Relaxed structures: P4/mcc NbTe4(100) on P42/mnm CrO2(110)

2 cells of NbTe4(100) on 5 of CrO2(110), with [001] along [1-11]; the film is strained by +3.0% and −2.4% in the plane and −0.1% along its normal. The learned potential PET-MAD placed the film on the substrate, for up to three pairs of terminations. DFT then relaxed up to 6 Å on each side of the interface, with the rest of the substrate held and the rest of the film rigid, and the same atoms of each slab alone.

The interface (40 Cr, 8 Nb, 80 O and 32 Te atoms), relaxed in r2SCAN+rVV10:
160
Lattice="2.9141 6.2314 0 -11.6566 6.2314 0 0 0 38.4" pbc="T T F"
O 0 0 7.061
O -8.742 6.231 7.061
O -5.828 6.231 7.061
O -2.914 6.231 7.061
O 0 6.231 7.061
O -1.457 1.886 8.29
Cr -5.828 3.116 8.29
Cr -2.914 3.116 8.29
Cr 0 3.116 8.29
O -7.285 4.346 8.29
O -4.371 4.346 8.29
O -1.457 4.346 8.29
O 1.457 4.346 8.29
Cr -10.2 6.231 8.29
Cr -7.285 6.231 8.29
Cr -4.371 6.231 8.29
Cr -1.457 6.231 8.29
Cr 1.457 6.231 8.29
O -10.2 8.117 8.29
O -7.285 8.117 8.29
O -4.371 8.117 8.29
O -1.457 8.117 8.29
Cr -8.742 9.347 8.29
Cr -5.828 9.347 8.29
O -7.285 10.577 8.29
O 0 0 9.521
O -8.742 6.231 9.521
O -5.828 6.231 9.521
O -2.914 6.231 9.521
O 0 6.231 9.521
O -5.828 3.116 10.176
O -2.914 3.116 10.176
O 0 3.116 10.176
O -8.742 9.347 10.176
O -5.828 9.347 10.176
Cr 0 0 11.406
O -1.457 1.23 11.406
Cr -4.371 3.116 11.406
Cr -1.457 3.116 11.406
Cr 1.457 3.116 11.406
O -7.285 5.002 11.406
O -4.371 5.002 11.406
O -1.457 5.002 11.406
O 1.457 5.002 11.406
Cr -8.742 6.231 11.406
Cr -5.828 6.231 11.406
Cr -2.914 6.231 11.406
Cr 0 6.231 11.406
O -10.2 7.461 11.406
O -7.285 7.461 11.406
O -4.371 7.461 11.406
O -1.457 7.461 11.406
Cr -7.285 9.347 11.406
Cr -4.371 9.347 11.406
O -7.285 11.233 11.406
O -5.828 3.116 12.636
O -2.914 3.116 12.636
O 0 3.116 12.636
O -8.742 9.347 12.636
O -5.828 9.347 12.636
O 0 0 13.292
O -8.742 6.231 13.292
O -5.828 6.231 13.292
O -2.914 6.231 13.292
O 0 6.231 13.292
O -1.451 1.883 14.538
Cr -5.828 3.115 14.526
Cr 0.003 3.116 14.544
O -7.29 4.349 14.535
O -4.372 4.347 14.53
O -1.463 4.345 14.54
O 1.454 4.348 14.525
Cr -10.187 6.23 14.477
Cr -7.296 6.237 14.489
Cr -4.371 6.23 14.461
Cr -1.447 6.228 14.489
Cr 1.444 6.232 14.477
O -10.195 8.115 14.525
O -7.278 8.118 14.54
O -4.37 8.116 14.53
O -1.452 8.114 14.535
Cr -8.744 9.347 14.545
O -7.291 10.58 14.537
Cr -2.913 3.111 14.571
Cr -5.828 9.352 14.572
O 0 0.001 15.724
O -8.747 6.235 15.745
O -5.817 6.228 15.728
O -2.925 6.235 15.728
O 0.005 6.227 15.745
O 0.025 3.125 16.44
O -8.767 9.34 16.441
O -2.914 9.346 16.422
O -2.91 3.098 16.467
O -5.828 9.366 16.468
Cr -11.655 6.232 17.45
Cr -5.82 6.234 17.473
Cr -2.92 6.229 17.474
Cr -8.736 6.237 17.558
Cr -0.003 6.228 17.558
O -1.416 1.196 17.722
Cr -4.416 3.095 17.686
Cr -1.386 3.109 17.694
O -7.245 5.046 17.713
O -1.492 5.021 17.714
O 1.505 5.039 17.739
O -10.245 7.426 17.738
O -7.251 7.445 17.711
O -1.494 7.42 17.711
Cr -7.358 9.355 17.698
Cr -4.327 9.368 17.685
O -7.324 11.268 17.724
Cr 1.457 3.117 17.752
O -4.354 5.03 17.751
O -4.388 7.431 17.758
O -5.827 3.117 18.86
O 0.002 3.178 18.886
O -8.743 9.286 18.887
O -2.875 3.004 18.96
O -5.866 9.46 18.962
Te -0.112 5.912 20.58
Te -8.609 6.575 20.582
Te -3.259 3.575 20.828
Te -5.464 8.909 20.831
Te -0.227 2.146 21.71
Te -6.261 5.453 21.67
Te -2.459 7.033 21.671
Te -8.489 10.341 21.712
Nb -2.83 1.533 22.792
Nb -1.362 4.584 22.796
Nb -8.802 4.724 22.795
Nb -7.355 7.902 22.797
Te -4.059 4.031 23.676
Te 1.314 5.226 23.692
Te -10.032 7.262 23.694
Te -4.657 8.456 23.678
Te -7.201 5.904 24.885
Te -1.516 6.584 24.883
Te -1.263 2.656 24.965
Te -7.454 9.832 24.966
Te -3.112 3.566 27.073
Te 0.223 5.81 27.072
Te -8.94 6.682 27.073
Te -5.605 8.926 27.072
Te -0.226 2.188 28.328
Te -6.054 5.304 28.328
Te -2.658 7.187 28.322
Te -8.486 10.303 28.322
Nb -2.898 1.577 29.179
Nb -8.726 4.692 29.179
Nb -1.443 4.695 29.18
Nb -7.272 7.811 29.18
Te -4.03 4.045 30.308
Te 1.142 5.329 30.306
Te -9.858 7.161 30.308
Te -4.687 8.445 30.306
Te -1.604 2.862 31.391
Te -7.432 5.977 31.391
Te -1.281 6.52 31.393
Te -7.11 9.636 31.393

The strained slab of P4/mcc NbTe4(100) alone (8 Nb and 32 Te atoms), relaxed in r2SCAN+rVV10:
40
Lattice="2.9141 6.2314 0 -11.6566 6.2314 0 0 0 24" pbc="T T F"
Te -2.725 3.407 6.617
Te -0.12 5.956 6.617
Te -8.552 6.525 6.617
Te -5.948 9.071 6.617
Te -0.279 2.193 7.718
Te -6.106 5.31 7.718
Te -2.565 7.172 7.717
Te -8.392 10.287 7.718
Nb -2.88 1.565 8.804
Nb -8.707 4.682 8.803
Nb -1.422 4.681 8.812
Nb -7.25 7.797 8.813
Te -4.109 4.076 9.685
Te 1.265 5.29 9.684
Te -9.937 7.192 9.685
Te -4.562 8.406 9.685
Te -1.267 2.703 10.924
Te -7.094 5.818 10.925
Te -1.578 6.663 10.923
Te -7.405 9.781 10.924
Te -3.088 3.565 13.04
Te 0.248 5.81 13.039
Te -8.916 6.681 13.04
Te -5.581 8.925 13.039
Te -0.202 2.188 14.295
Te -6.03 5.304 14.295
Te -2.634 7.187 14.289
Te -8.462 10.302 14.289
Nb -2.874 1.576 15.146
Nb -8.702 4.692 15.146
Nb -1.419 4.695 15.147
Nb -7.247 7.81 15.147
Te -4.005 4.045 16.275
Te 1.166 5.329 16.273
Te -9.834 7.16 16.275
Te -4.662 8.444 16.273
Te -1.579 2.861 17.358
Te -7.408 5.977 17.358
Te -1.257 6.52 17.36
Te -7.085 9.635 17.36
